Relaxed structures from a DFT study of the gas-phase insertion MoOCl3 + SiCl2 → MoO(SiCl3)Cl2

They can include metastable forms and fragments. Learned potentials proposed many of the starting structures.

A free molecule (5 Cl, 1 Mo, 1 O and 1 Si atoms, doublet), relaxed in ωB97X-D3(BJ):
8
pbc="F F F"
Mo 1.247 -0.145 -0.673
Cl 2.405 -0.544 1.21
Cl 1.175 1.902 -1.598
Cl -2.413 0.343 -0.942
Si -0.958 0.013 0.432
Cl -0.906 1.561 1.746
Cl -1.372 -1.705 1.43
O 0.822 -1.426 -1.605

An intermediate (5 Cl, 1 Mo, 1 O and 1 Si atoms, doublet), relaxed in ωB97X-D3(BJ):
8
pbc="F F F"
Mo 0.614 0.976 -0.072
Cl 0.224 2.734 1.35
Cl 2.494 0.173 0.904
Cl -1.904 0.502 0.088
O 0.999 1.33 -1.622
Cl -1.04 -2.128 -1.877
Si -0.569 -1.17 -0.167
Cl -0.818 -2.418 1.396

The reactants' complex (5 Cl, 1 Mo, 1 O and 1 Si atoms, doublet), relaxed in ωB97X-D3(BJ):
8
pbc="F F F"
Mo 0.587 -0.134 0.731
Cl 0.174 -0.061 2.962
Cl 2.198 -1.705 1.032
Cl -1.796 0.311 0.473
O 1.348 1.25 0.351
Cl 0.152 -1.269 -1.382
Si -1.807 -0.083 -1.826
Cl -0.855 1.69 -2.341
